Relaxed structures from a DFT study of an O vacancy holding one H in amorphous Ga2O3

They can include metastable forms and reference structures, such as a clean host or a free molecule. Learned potentials proposed many of the starting structures, and made any amorphous part.

A periodic cell (Ga72HO107, charge -1), relaxed in HSE06:
180
Lattice="12.8044 0 0 0 12.8044 0 0 0 12.8044" pbc="T T T"
Ga 0.435 2.967 0.018
O 0.047 11.757 0.106
O 10.12 12.211 0.175
Ga 7.996 1.902 0.263
Ga 2.916 7.653 0.295
O 11.487 2.123 0.433
O 5.283 11.228 0.404
O 6.262 1.336 0.518
Ga 1.777 12.616 0.491
O 11.778 8.836 0.724
Ga 8.588 11.197 0.675
Ga 11.61 0.295 0.801
O 4.382 6.423 0.805
O 3.703 2.526 0.859
Ga 9.915 8.684 1.017
Ga 7.285 5.085 1.122
O 4.026 8.954 1.081
Ga 12.586 7.252 1.246
O 2.409 10.985 1.305
O 1.578 7.41 1.5
Ga 5.329 2.414 1.72
O 0.95 3.377 1.762
O 6.885 6.759 1.805
O 8.581 1.716 2.017
O 5.891 4.179 1.996
Ga 5.144 7.691 1.964
O 1.956 0.716 2.12
O 9.633 10.25 2.076
Ga 5.885 10.836 2.1
O 7.425 11.824 2.066
O 8.89 4.71 2.291
O 11.765 5.883 2.35
Ga 2.428 2.476 2.523
O 12.092 0.224 2.612
O 6.34 9.102 2.589
O 9.488 7.686 2.691
Ga 0.346 4.716 2.799
Ga 7.679 7.877 2.99
Ga 2.956 10.644 2.965
Ga 9.102 3.09 3.146
Ga 10.059 5.969 3.055
Ga 7.611 0.53 3.207
Ga 4.693 4.929 3.236
O 5.812 1.507 3.286
O 4.599 11.479 3.315
O 3.577 3.554 3.378
Ga 1.693 7.692 3.399
O 12.786 8.332 3.385
O 1.633 5.843 3.525
O 4.622 6.772 3.594
Ga 0.932 0.289 3.7
O 3.029 8.938 3.72
Ga 9.585 10.753 3.796
O 9.376 12.606 3.832
Ga 10.96 0.704 3.992
O 10.613 2.526 4.079
O 1.819 11.492 4.179
O 1.848 1.745 4.421
O 0.221 3.913 4.412
O 7.922 2.453 4.479
O 10.042 5.214 4.716
O 7.428 7.231 4.717
O 6.83 12.515 4.744
Ga 4.987 12.686 4.707
O 5.777 4.415 4.761
Ga 12.221 9.186 4.837
O 8.246 10.11 4.979
O 10.997 10.565 4.953
O 12.348 0.261 5.145
Ga 6.033 2.587 5.067
Ga 3.96 8.015 5.146
Ga 1.233 5.566 5.321
Ga 11.528 3.777 5.468
O 5.53 9.211 5.514
Ga 6.312 5.937 5.575
O 2.085 7.262 5.606
O 4.744 1.421 5.71
Ga 7.288 8.743 5.813
O 10.932 8.278 5.943
Ga 2.118 10.877 5.904
Ga 1.61 2.669 5.991
O 0.744 9.568 6.038
Ga 8.692 2.146 6.148
O 12.36 5.577 6.106
Ga 7.845 11.694 6.056
O 3.956 11.852 6.224
Ga 9.208 5.152 6.346
O 4.884 6.793 6.334
O 2.217 4.44 6.366
O 8.96 0.393 6.493
O 3.21 9.41 6.534
O 9.921 3.44 6.571
O 12.647 2.781 6.711
O 7.068 2.616 6.893
O 7.54 5.574 6.886
Ga 10.517 9.855 6.877
Ga 12.402 12.479 6.873
Ga 11.576 6.927 6.981
Ga 4.899 10.218 6.96
O 6.42 11.287 7.208
O 1.378 12.012 7.192
Ga 1.677 8.356 7.273
Ga 3.931 0.654 7.394
O 2.574 1.925 7.442
O 9.021 10.879 7.417
O 7.802 8.243 7.506
O 10.144 6.02 7.681
O 11.761 10.959 7.663
O 11.217 0.703 7.893
Ga 2.55 5.163 8.05
O 0.031 7.679 8.049
Ga 4.672 7.272 8.104
O 2.861 6.971 8.239
Ga 9.563 12.601 8.228
Ga 11.996 2.329 8.386
O 5.384 0.861 8.55
O 3.929 4.027 8.523
O 5.096 9.001 8.478
Ga 6.824 1.977 8.602
Ga 7.652 6.598 8.614
O 10.422 9.131 8.71
Ga 8.574 9.322 8.931
Ga 1.795 11.363 8.95
O 7.92 0.461 9.025
O 1.871 9.486 8.953
Ga 6.514 11.94 8.971
O 5.814 6.197 9.091
O 3.189 12.532 9.087
Ga 2.319 2.681 9.18
O 10.782 3.293 9.318
O 1.445 4.407 9.315
Ga 10.234 5.018 9.296
O 0.676 1.762 9.358
O 8.409 5.113 9.457
Ga 11.488 10.666 9.517
Ga 5.263 4.434 9.631
H 5.17 11.353 9.587
Ga 12.297 7.787 9.838
O 7.279 10.326 9.783
O 6.666 3.27 9.919
O 9.966 11.692 9.869
O 8.325 7.759 9.969
O 0.302 11.743 9.97
O 11.174 6.349 10.181
Ga 5.628 9.486 10.259
O 1.038 7.047 10.5
Ga 2.43 8.523 10.496
O 3.398 2.175 10.626
Ga 4.008 0.329 10.701
Ga 0.211 0.621 10.738
O 11.242 0.986 10.846
O 12.049 9.402 10.775
O 3.935 9.81 10.913
Ga 0.837 5.23 11.024
Ga 7.899 4.386 11.123
Ga 9.541 0.037 11.287
Ga 10.772 2.744 11.414
O 12.372 3.808 11.419
O 4.739 4.688 11.379
O 3.443 7.192 11.357
O 9.797 4.43 11.54
O 6.092 8.177 11.516
O 9.02 1.817 11.569
Ga 7.936 7.785 11.792
Ga 5.169 6.508 11.885
O 2.892 12.148 11.895
O 7.114 5.949 12.044
Ga 10.753 5.945 11.98
Ga 3.509 3.433 12.055
O 7.789 12.25 12.071
O 1.074 1.29 12.246
O 1.91 4.263 12.202
O 1.755 9.221 12.159
Ga 5.943 12.676 12.164
Ga 0.064 9.945 12.413
O 12.437 6.116 12.612
Ga 3.59 10.478 12.65
O 9.559 7.117 12.728
O 7.561 3.652 12.795
O 8.509 9.4 12.783

A periodic cell (Ga72HO107, charge +1), relaxed in r2SCAN:
180
Lattice="12.8044 0 0 0 12.8044 0 0 0 12.8044" pbc="T T T"
Ga 0.414 2.956 0.018
O 8.511 9.398 0.018
O 0.065 11.763 0.065
Ga 7.985 1.91 0.249
Ga 2.911 7.701 0.221
O 10.142 12.194 0.169
O 11.475 2.101 0.42
O 5.288 11.249 0.439
O 6.25 1.302 0.457
Ga 1.776 12.633 0.495
O 11.805 8.809 0.663
Ga 8.623 11.193 0.705
Ga 11.618 0.277 0.809
O 4.325 6.443 0.77
O 3.693 2.526 0.866
Ga 9.949 8.692 1.03
O 4.021 8.978 1.036
Ga 7.27 5.058 1.144
Ga 12.568 7.201 1.17
O 2.359 10.968 1.3
O 1.554 7.448 1.41
Ga 5.34 2.373 1.683
O 0.943 3.363 1.752
O 6.86 6.751 1.771
Ga 5.122 7.691 1.947
O 8.56 1.729 2.004
O 5.863 4.15 2.004
O 1.984 0.713 2.127
O 9.707 10.267 2.083
Ga 5.91 10.839 2.125
O 7.453 11.82 2.08
O 8.879 4.715 2.278
O 11.765 5.891 2.343
Ga 2.434 2.483 2.529
O 12.115 0.21 2.609
O 6.324 9.091 2.589
O 9.485 7.696 2.682
Ga 0.349 4.715 2.784
Ga 10.057 5.979 3.047
Ga 7.669 7.861 2.963
Ga 2.944 10.644 2.961
Ga 9.114 3.096 3.135
Ga 7.642 0.532 3.22
Ga 4.67 4.917 3.246
O 5.766 1.476 3.28
Ga 1.665 7.721 3.304
O 4.589 11.475 3.301
O 3.48 3.617 3.439
O 12.775 8.384 3.352
O 1.622 5.885 3.491
O 4.627 6.77 3.59
Ga 0.95 0.286 3.704
O 3.025 8.921 3.69
Ga 9.611 10.763 3.803
O 9.393 12.617 3.824
Ga 10.982 0.711 3.983
O 10.623 2.531 4.076
O 1.801 11.471 4.171
O 0.261 3.895 4.396
O 1.913 1.699 4.452
O 7.924 2.417 4.465
Ga 4.987 12.757 4.615
O 10.045 5.212 4.702
O 7.436 7.217 4.702
O 6.827 12.512 4.736
O 5.781 4.418 4.762
Ga 12.231 9.216 4.82
O 8.264 10.125 4.989
O 11.006 10.601 4.993
O 12.37 0.282 5.142
Ga 6.061 2.61 5.088
Ga 3.937 7.997 5.129
Ga 1.265 5.544 5.291
Ga 11.563 3.773 5.465
O 5.542 9.214 5.499
Ga 6.296 5.95 5.577
O 4.789 1.433 5.739
O 2.092 7.239 5.652
Ga 7.301 8.736 5.779
O 10.927 8.279 5.907
Ga 2.133 10.886 5.896
Ga 1.661 2.639 6.005
O 0.739 9.593 6.048
Ga 7.836 11.692 6.044
Ga 8.734 2.124 6.129
O 12.388 5.545 6.096
O 3.96 11.859 6.178
Ga 9.181 5.151 6.317
O 4.857 6.795 6.348
O 2.256 4.421 6.355
O 8.984 0.359 6.483
O 3.218 9.406 6.531
O 9.932 3.443 6.565
O 12.691 2.775 6.716
O 7.101 2.626 6.885
O 7.52 5.594 6.902
Ga 11.578 6.908 6.916
Ga 10.53 9.84 6.873
Ga 4.898 10.233 6.916
Ga 12.417 12.489 6.861
Ga 1.648 8.348 7.236
O 6.389 11.344 7.235
O 1.397 12.027 7.199
Ga 3.998 0.617 7.349
O 2.632 1.861 7.48
O 7.807 8.299 7.497
O 9.001 10.859 7.467
O 10.131 6.034 7.641
O 11.738 10.982 7.676
O 11.252 0.729 7.887
Ga 2.536 5.169 8.034
O 12.802 7.683 8.025
Ga 4.632 7.299 8.107
Ga 9.635 12.63 8.22
O 2.824 6.986 8.318
Ga 12.029 2.357 8.396
O 3.921 4.027 8.528
O 5.106 9.025 8.5
O 5.458 0.805 8.6
Ga 6.878 2.053 8.604
Ga 7.633 6.681 8.601
O 10.431 9.094 8.74
O 1.891 9.463 8.942
Ga 8.558 9.466 8.886
Ga 1.776 11.345 8.921
Ga 6.638 12.111 8.914
O 8.028 0.576 9.02
O 5.793 6.257 9.12
O 3.387 12.244 9.11
Ga 2.345 2.688 9.179
Ga 10.205 5.011 9.232
O 10.746 3.287 9.29
O 1.423 4.395 9.288
O 0.71 1.746 9.356
O 8.402 5.247 9.499
Ga 11.505 10.689 9.534
Ga 5.254 4.482 9.623
Ga 12.094 7.816 9.76
O 7.121 10.528 9.752
O 6.672 3.322 9.912
O 9.932 11.651 9.86
O 8.072 7.995 9.985
O 0.322 11.75 9.969
O 11.055 6.356 10.178
Ga 5.809 9.292 10.243
H 3.875 10.719 10.229
Ga 2.194 8.282 10.363
O 0.855 6.997 10.476
O 3.439 2.139 10.616
Ga 4.042 0.332 10.709
Ga 0.211 0.629 10.749
O 11.23 0.964 10.802
O 12.068 9.412 10.765
O 4.23 10.081 10.872
Ga 0.766 5.167 10.995
Ga 7.887 4.414 11.126
Ga 9.55 0.019 11.288
O 3.48 7.301 11.261
Ga 10.741 2.715 11.403
O 12.36 3.729 11.363
O 4.709 4.695 11.371
O 9 1.794 11.554
O 9.763 4.384 11.564
O 6.051 8.208 11.685
Ga 5.167 6.485 11.888
Ga 7.929 7.79 11.867
O 2.932 12.16 11.906
Ga 10.706 5.904 11.976
O 7.102 5.964 12.023
O 1.843 9.262 12.022
Ga 3.495 3.426 12.06
O 7.823 12.192 12.058
Ga 6.004 12.596 12.136
O 1.102 1.298 12.239
O 1.892 4.252 12.172
Ga 0.114 9.945 12.389
O 12.406 6.001 12.595
O 9.554 7.113 12.729
Ga 3.604 10.512 12.707
O 7.495 3.648 12.781

A periodic cell (Ga72HO107, charge +1), relaxed in HSE06:
180
Lattice="12.8044 0 0 0 12.8044 0 0 0 12.8044" pbc="T T T"
Ga 0.415 2.939 0.019
O 8.513 9.389 0.017
O 0.068 11.742 0.091
Ga 2.913 7.717 0.22
O 10.149 12.184 0.175
Ga 7.989 1.926 0.259
O 11.484 2.086 0.421
O 6.261 1.312 0.458
O 5.307 11.255 0.457
Ga 1.773 12.622 0.502
O 11.798 8.795 0.655
Ga 8.629 11.182 0.705
Ga 11.624 0.266 0.815
O 4.324 6.457 0.761
O 3.703 2.529 0.861
Ga 9.943 8.681 1.027
O 4.027 8.98 1.035
Ga 12.57 7.189 1.143
Ga 7.271 5.053 1.152
O 2.382 10.972 1.315
O 1.55 7.438 1.402
Ga 5.339 2.37 1.688
O 0.946 3.377 1.747
O 6.85 6.737 1.778
O 8.557 1.732 2.013
O 5.867 4.143 2.007
Ga 5.119 7.685 1.95
O 1.973 0.719 2.125
O 9.696 10.25 2.089
Ga 5.922 10.831 2.139
O 7.462 11.812 2.084
O 8.884 4.706 2.284
O 11.772 5.894 2.327
Ga 2.427 2.487 2.522
O 12.115 0.214 2.616
O 6.33 9.079 2.581
O 9.472 7.674 2.664
Ga 0.353 4.723 2.784
Ga 10.067 5.97 3.037
Ga 7.664 7.843 2.961
Ga 2.952 10.647 2.978
Ga 9.114 3.091 3.146
Ga 7.646 0.526 3.215
Ga 4.677 4.912 3.248
O 5.776 1.471 3.278
Ga 1.655 7.729 3.287
O 4.601 11.468 3.313
O 3.491 3.611 3.415
O 12.778 8.403 3.361
O 1.61 5.9 3.501
O 4.618 6.763 3.582
Ga 0.951 0.289 3.708
O 3.018 8.917 3.689
Ga 9.608 10.762 3.803
O 9.398 12.615 3.826
Ga 10.985 0.71 3.989
O 10.619 2.526 4.082
O 1.819 11.485 4.185
O 1.889 1.718 4.446
O 0.247 3.915 4.393
O 7.922 2.429 4.473
Ga 5.002 12.754 4.619
O 10.051 5.221 4.696
O 7.423 7.224 4.7
O 6.837 12.518 4.736
O 5.779 4.42 4.767
Ga 12.232 9.218 4.832
O 8.26 10.131 4.992
O 10.995 10.589 4.994
O 12.369 0.266 5.145
Ga 6.065 2.611 5.088
Ga 3.925 7.994 5.13
Ga 1.259 5.555 5.297
Ga 11.561 3.779 5.466
O 5.531 9.211 5.502
Ga 6.295 5.951 5.579
O 4.795 1.43 5.729
O 2.097 7.241 5.667
Ga 7.291 8.744 5.773
O 10.938 8.286 5.924
Ga 2.13 10.888 5.907
Ga 1.655 2.645 6.006
Ga 7.843 11.699 6.045
Ga 8.726 2.132 6.133
O 12.387 5.554 6.1
O 0.743 9.593 6.053
O 3.966 11.864 6.189
Ga 9.192 5.161 6.31
O 4.862 6.803 6.341
O 2.241 4.423 6.358
O 8.978 0.371 6.489
O 3.215 9.414 6.532
O 9.925 3.451 6.551
O 12.687 2.778 6.71
O 7.095 2.624 6.888
O 7.533 5.605 6.889
Ga 11.582 6.913 6.926
Ga 10.525 9.848 6.877
Ga 4.896 10.233 6.914
Ga 12.418 12.486 6.866
Ga 1.651 8.349 7.242
O 6.391 11.34 7.226
O 1.393 12.018 7.212
Ga 4.004 0.625 7.34
O 2.635 1.862 7.476
O 7.794 8.302 7.49
O 8.998 10.872 7.464
O 10.139 6.03 7.637
O 11.734 10.984 7.677
O 11.253 0.728 7.884
Ga 2.539 5.162 8.035
O 12.801 7.69 8.033
Ga 4.629 7.303 8.099
Ga 9.633 12.636 8.221
O 2.83 6.975 8.311
Ga 12.028 2.356 8.389
O 3.921 4.026 8.53
O 5.095 9.027 8.499
O 5.456 0.797 8.589
Ga 6.868 2.052 8.605
Ga 7.63 6.683 8.595
O 10.411 9.116 8.735
Ga 8.544 9.464 8.873
Ga 1.774 11.339 8.932
Ga 6.641 12.111 8.897
O 8.019 0.579 9.011
O 1.897 9.456 8.951
O 5.792 6.254 9.097
O 3.377 12.238 9.133
Ga 2.345 2.682 9.178
Ga 10.203 5.011 9.227
O 0.707 1.747 9.349
O 10.761 3.297 9.28
O 1.432 4.385 9.289
O 8.403 5.254 9.495
Ga 11.491 10.682 9.529
Ga 5.253 4.489 9.618
O 7.11 10.527 9.736
Ga 12.115 7.801 9.771
O 6.673 3.335 9.898
O 9.937 11.669 9.86
O 8.077 7.992 9.971
O 0.316 11.747 9.972
O 11.054 6.358 10.168
Ga 5.794 9.304 10.238
H 3.874 10.738 10.257
Ga 2.186 8.283 10.376
O 0.866 6.977 10.473
O 3.436 2.136 10.616
Ga 4.038 0.329 10.718
Ga 0.203 0.631 10.737
O 11.228 0.968 10.805
O 12.071 9.405 10.753
O 4.233 10.098 10.889
Ga 0.768 5.146 10.993
Ga 7.886 4.428 11.121
Ga 9.556 0.015 11.301
O 3.483 7.32 11.264
Ga 10.743 2.71 11.409
O 12.358 3.72 11.372
O 4.701 4.704 11.362
O 9.763 4.381 11.545
O 9.009 1.785 11.577
O 6.057 8.203 11.657
Ga 7.931 7.791 11.848
Ga 5.165 6.491 11.887
O 2.948 12.164 11.933
Ga 10.698 5.904 11.959
O 7.097 5.968 12.019
O 1.825 9.248 12.03
Ga 3.499 3.424 12.056
O 7.831 12.179 12.062
Ga 6.019 12.598 12.149
O 1.088 1.277 12.237
O 1.89 4.23 12.163
Ga 0.104 9.937 12.387
O 12.395 5.999 12.574
O 9.551 7.113 12.71
Ga 3.631 10.529 12.73
O 7.51 3.66 12.778

A periodic cell (Ga72HO107, charge +1), relaxed in r2SCAN:
180
Lattice="12.8044 0 0 0 12.8044 0 0 0 12.8044" pbc="T T T"
Ga 0.432 3.018 0.003
Ga 7.921 1.746 0.133
O 0.049 11.789 0.075
O 10.161 12.202 0.148
O 6.02 1.465 0.299
Ga 2.87 7.545 0.268
O 5.256 11.061 0.27
O 11.485 2.145 0.423
Ga 1.778 12.637 0.499
O 11.76 8.819 0.724
Ga 8.632 11.226 0.711
Ga 11.628 0.319 0.804
O 3.609 2.503 0.782
O 4.347 6.332 0.782
Ga 9.893 8.683 0.989
Ga 7.261 4.991 1.092
O 3.947 8.878 1.06
Ga 12.559 7.23 1.263
O 2.364 10.978 1.293
O 1.571 7.229 1.496
O 0.969 3.443 1.734
O 6.83 6.659 1.786
O 8.414 1.611 1.926
Ga 5.122 2.401 1.863
Ga 5.09 7.619 1.939
Ga 5.819 10.745 2.011
O 7.379 11.703 2.035
O 1.931 0.71 2.139
O 5.955 4.078 2.076
O 9.692 10.24 2.054
O 8.861 4.63 2.251
O 11.7 5.877 2.351
Ga 2.356 2.479 2.509
O 12.074 0.242 2.62
O 9.445 7.648 2.644
O 6.288 9.019 2.553
Ga 0.201 4.654 2.845
Ga 7.636 7.804 2.929
Ga 2.912 10.595 2.95
O 5.667 1.093 3.034
Ga 8.908 2.985 3.067
Ga 9.992 5.915 3.053
Ga 7.518 0.408 3.166
O 3.794 3.318 3.242
Ga 4.734 4.871 3.269
O 0.038 8.282 3.319
O 4.574 11.351 3.278
Ga 1.735 7.569 3.356
O 1.582 5.696 3.581
O 4.565 6.705 3.586
Ga 0.916 0.306 3.721
O 3.014 8.882 3.695
Ga 9.589 10.695 3.779
O 9.323 12.525 3.775
Ga 10.913 0.612 3.996
O 12.714 3.588 4.243
O 1.785 11.478 4.161
O 10.226 2.314 4.264
O 1.883 1.756 4.44
O 7.692 2.356 4.404
Ga 4.981 12.765 4.507
O 9.943 5.197 4.723
O 7.404 7.196 4.685
Ga 12.289 9.179 4.745
O 6.795 12.437 4.755
O 5.699 4.423 4.878
O 11.054 10.578 4.905
O 8.305 10.089 5.024
Ga 3.959 8.054 5.139
O 12.345 0.29 5.153
Ga 6.087 2.685 5.394
Ga 1.296 5.62 5.386
Ga 11.506 3.79 5.548
O 5.552 9.241 5.494
Ga 6.279 5.973 5.601
O 2.091 7.286 5.598
O 4.791 1.446 5.685
O 10.972 8.274 5.843
Ga 7.297 8.719 5.751
Ga 8.873 2.053 5.893
Ga 2.121 10.901 5.888
Ga 1.617 2.631 6.03
O 12.362 5.538 5.961
O 0.72 9.6 6.04
Ga 7.831 11.659 6.045
O 3.99 11.872 6.152
O 2.237 4.417 6.358
Ga 9.129 5.104 6.356
O 4.863 6.853 6.351
O 9.004 0.289 6.458
O 3.214 9.428 6.53
O 9.927 3.424 6.603
O 12.686 2.817 6.775
Ga 10.662 9.881 6.769
O 7.277 2.63 6.883
O 7.472 5.556 6.935
Ga 11.574 6.893 6.865
Ga 4.899 10.263 6.911
Ga 12.46 12.573 6.899
O 1.42 12.044 7.198
Ga 3.986 0.633 7.327
Ga 1.647 8.37 7.261
O 6.468 11.242 7.309
O 7.862 8.204 7.432
O 2.626 1.891 7.451
O 9.058 10.752 7.506
O 10.153 6.009 7.612
O 11.728 11.068 7.67
O 11.232 0.772 7.895
O 0.067 7.541 7.956
Ga 2.571 5.182 8.054
Ga 4.642 7.338 8.121
O 2.848 6.998 8.249
Ga 9.645 12.596 8.214
O 5.512 0.893 8.472
Ga 12.014 2.378 8.452
O 3.964 4.028 8.475
O 5.145 9.06 8.488
Ga 6.995 2.055 8.589
Ga 7.581 6.666 8.61
O 10.662 8.998 8.629
Ga 8.829 9.234 8.708
O 1.77 9.469 8.918
Ga 1.88 11.339 8.937
Ga 6.532 12.167 8.9
O 8.041 0.521 9.019
O 3.403 12.374 9.018
O 5.779 6.255 9.124
Ga 2.348 2.696 9.162
Ga 10.232 5.061 9.248
O 10.738 3.325 9.324
O 1.461 4.417 9.3
O 0.72 1.766 9.358
O 8.425 5.301 9.517
Ga 11.6 10.744 9.536
Ga 5.276 4.45 9.607
Ga 12.184 7.856 9.703
O 6.726 3.324 9.883
O 8.132 8.072 9.93
O 9.973 11.64 9.871
O 0.388 11.783 9.947
O 11.118 6.398 10.154
Ga 5.438 9.428 10.331
O 6.496 10.955 10.261
O 0.928 7.09 10.443
Ga 2.303 8.463 10.48
O 3.427 2.146 10.597
Ga 3.976 0.297 10.716
Ga 0.274 0.643 10.765
O 11.295 1.003 10.803
O 12.038 9.445 10.777
O 3.74 9.811 10.834
Ga 0.783 5.279 10.997
Ga 7.92 4.426 11.13
Ga 9.653 0.073 11.261
O 3.398 7.145 11.316
Ga 10.763 2.779 11.41
O 12.373 3.804 11.364
O 4.742 4.641 11.356
O 9.052 1.835 11.489
O 9.784 4.453 11.579
O 6.01 8.185 11.571
Ga 7.876 7.861 11.803
Ga 6.003 12.233 11.818
Ga 5.141 6.46 11.87
O 2.847 12.139 11.869
Ga 3.442 3.452 12.024
O 7.095 5.963 12.015
Ga 10.72 5.992 11.955
O 1.883 4.335 12.169
O 1.703 9.169 12.196
O 7.815 12.486 12.222
O 1.111 1.338 12.265
H 5.677 1.985 12.364
Ga 0.03 9.947 12.436
O 12.401 6.112 12.6
Ga 3.458 10.392 12.629
O 7.507 3.571 12.728
O 9.503 7.18 12.651
O 8.471 9.47 12.766

A periodic cell (Ga72HO107, charge +1), relaxed in HSE06:
180
Lattice="12.8044 0 0 0 12.8044 0 0 0 12.8044" pbc="T T T"
Ga 0.433 3.009 0.004
Ga 7.92 1.754 0.137
O 0.05 11.776 0.094
O 10.164 12.197 0.153
O 6.028 1.473 0.299
Ga 2.872 7.556 0.27
O 5.263 11.056 0.278
O 11.493 2.133 0.421
Ga 1.774 12.632 0.505
O 11.756 8.806 0.717
Ga 8.636 11.214 0.71
Ga 11.63 0.312 0.808
O 3.619 2.511 0.78
O 4.346 6.342 0.773
Ga 9.888 8.672 0.985
Ga 7.258 4.979 1.102
O 3.948 8.877 1.065
Ga 12.561 7.22 1.239
O 2.38 10.985 1.305
O 1.567 7.226 1.49
O 0.974 3.461 1.729
O 6.816 6.637 1.794
O 8.401 1.605 1.928
Ga 5.12 2.393 1.868
Ga 5.081 7.609 1.945
Ga 5.821 10.731 2.015
O 7.382 11.683 2.033
O 1.918 0.722 2.138
O 5.955 4.065 2.083
O 9.684 10.222 2.058
O 8.86 4.616 2.263
O 11.699 5.885 2.334
Ga 2.351 2.488 2.502
O 6.288 9.003 2.544
O 12.071 0.245 2.623
O 9.427 7.625 2.623
Ga 0.189 4.657 2.844
Ga 7.626 7.783 2.925
O 5.668 1.076 3.025
Ga 9.996 5.906 3.044
Ga 2.917 10.6 2.961
Ga 8.89 2.971 3.073
Ga 7.516 0.389 3.155
O 3.794 3.313 3.232
Ga 4.741 4.859 3.277
Ga 1.727 7.575 3.344
O 0.045 8.299 3.328
O 4.583 11.343 3.285
O 1.555 5.706 3.591
O 4.553 6.691 3.58
Ga 0.913 0.316 3.723
O 3.01 8.879 3.693
Ga 9.587 10.685 3.778
O 9.324 12.51 3.771
Ga 10.908 0.605 3.994
O 12.631 3.577 4.201
O 1.805 11.498 4.172
O 10.187 2.283 4.267
O 1.855 1.784 4.437
O 7.675 2.37 4.412
Ga 4.995 12.765 4.506
O 9.953 5.232 4.726
O 7.388 7.202 4.684
Ga 12.295 9.181 4.756
O 6.804 12.437 4.752
O 5.69 4.424 4.893
O 11.046 10.562 4.907
O 8.303 10.09 5.03
O 12.339 0.276 5.149
Ga 3.952 8.062 5.143
Ga 6.089 2.689 5.412
Ga 1.312 5.64 5.396
O 5.549 9.242 5.5
Ga 11.519 3.812 5.566
Ga 6.277 5.975 5.606
O 2.099 7.297 5.606
O 4.799 1.44 5.684
Ga 7.292 8.722 5.747
Ga 8.873 2.053 5.881
O 10.991 8.278 5.859
Ga 2.125 10.908 5.895
Ga 1.629 2.632 6.043
O 12.382 5.542 5.971
O 0.73 9.607 6.043
Ga 7.835 11.662 6.046
O 3.996 11.874 6.167
Ga 9.138 5.115 6.349
O 4.869 6.866 6.345
O 2.231 4.422 6.363
O 8.998 0.292 6.463
O 3.216 9.436 6.529
O 9.928 3.433 6.579
O 12.695 2.823 6.774
Ga 10.665 9.883 6.774
O 7.282 2.626 6.889
O 7.484 5.563 6.924
Ga 11.585 6.893 6.872
Ga 4.903 10.266 6.911
Ga 12.457 12.567 6.895
O 1.415 12.043 7.202
Ga 3.993 0.633 7.332
Ga 1.653 8.38 7.268
O 6.473 11.244 7.309
O 7.859 8.201 7.424
O 2.636 1.894 7.456
O 9.063 10.75 7.509
O 10.17 6 7.608
O 11.728 11.069 7.671
O 11.236 0.77 7.889
O 0.071 7.554 7.959
Ga 2.574 5.179 8.062
Ga 4.641 7.344 8.113
O 2.853 6.991 8.239
Ga 9.644 12.601 8.214
Ga 12.015 2.375 8.445
O 5.516 0.889 8.471
O 3.964 4.032 8.483
O 5.134 9.064 8.489
Ga 6.995 2.054 8.592
Ga 7.579 6.666 8.604
O 10.662 9.007 8.632
Ga 8.834 9.223 8.692
O 1.786 9.474 8.925
Ga 1.875 11.345 8.94
Ga 6.535 12.167 8.898
O 8.038 0.522 9.015
O 3.393 12.383 9.029
O 5.779 6.254 9.101
Ga 2.348 2.695 9.169
Ga 10.232 5.06 9.247
O 10.752 3.333 9.314
O 1.468 4.413 9.303
O 0.719 1.769 9.354
O 8.43 5.311 9.514
Ga 11.596 10.745 9.534
Ga 5.279 4.458 9.605
Ga 12.194 7.853 9.707
O 6.732 3.339 9.871
O 8.131 8.076 9.917
O 9.981 11.655 9.869
O 0.385 11.789 9.948
O 11.119 6.4 10.144
Ga 5.427 9.432 10.329
O 6.482 10.957 10.255
O 0.933 7.084 10.442
Ga 2.298 8.471 10.495
O 3.424 2.147 10.6
Ga 3.973 0.297 10.725
Ga 0.268 0.65 10.757
O 11.293 1.007 10.805
O 12.051 9.448 10.768
O 3.738 9.811 10.853
Ga 0.783 5.272 10.999
Ga 7.92 4.441 11.13
Ga 9.658 0.071 11.272
O 4.737 4.652 11.347
O 3.398 7.159 11.322
Ga 10.765 2.776 11.414
O 12.371 3.801 11.373
O 9.06 1.826 11.507
O 6.014 8.179 11.548
O 9.786 4.453 11.56
Ga 7.878 7.862 11.787
Ga 6.012 12.22 11.821
Ga 10.716 5.993 11.938
Ga 5.139 6.466 11.871
O 2.857 12.143 11.888
Ga 3.447 3.456 12.022
O 7.093 5.967 12.013
O 1.881 4.319 12.158
O 1.696 9.168 12.206
O 7.82 12.475 12.225
O 1.1 1.326 12.264
H 5.675 1.98 12.366
Ga 0.025 9.943 12.438
O 12.395 6.111 12.581
O 9.505 7.182 12.63
Ga 3.467 10.401 12.642
O 7.519 3.58 12.726
O 8.474 9.462 12.764
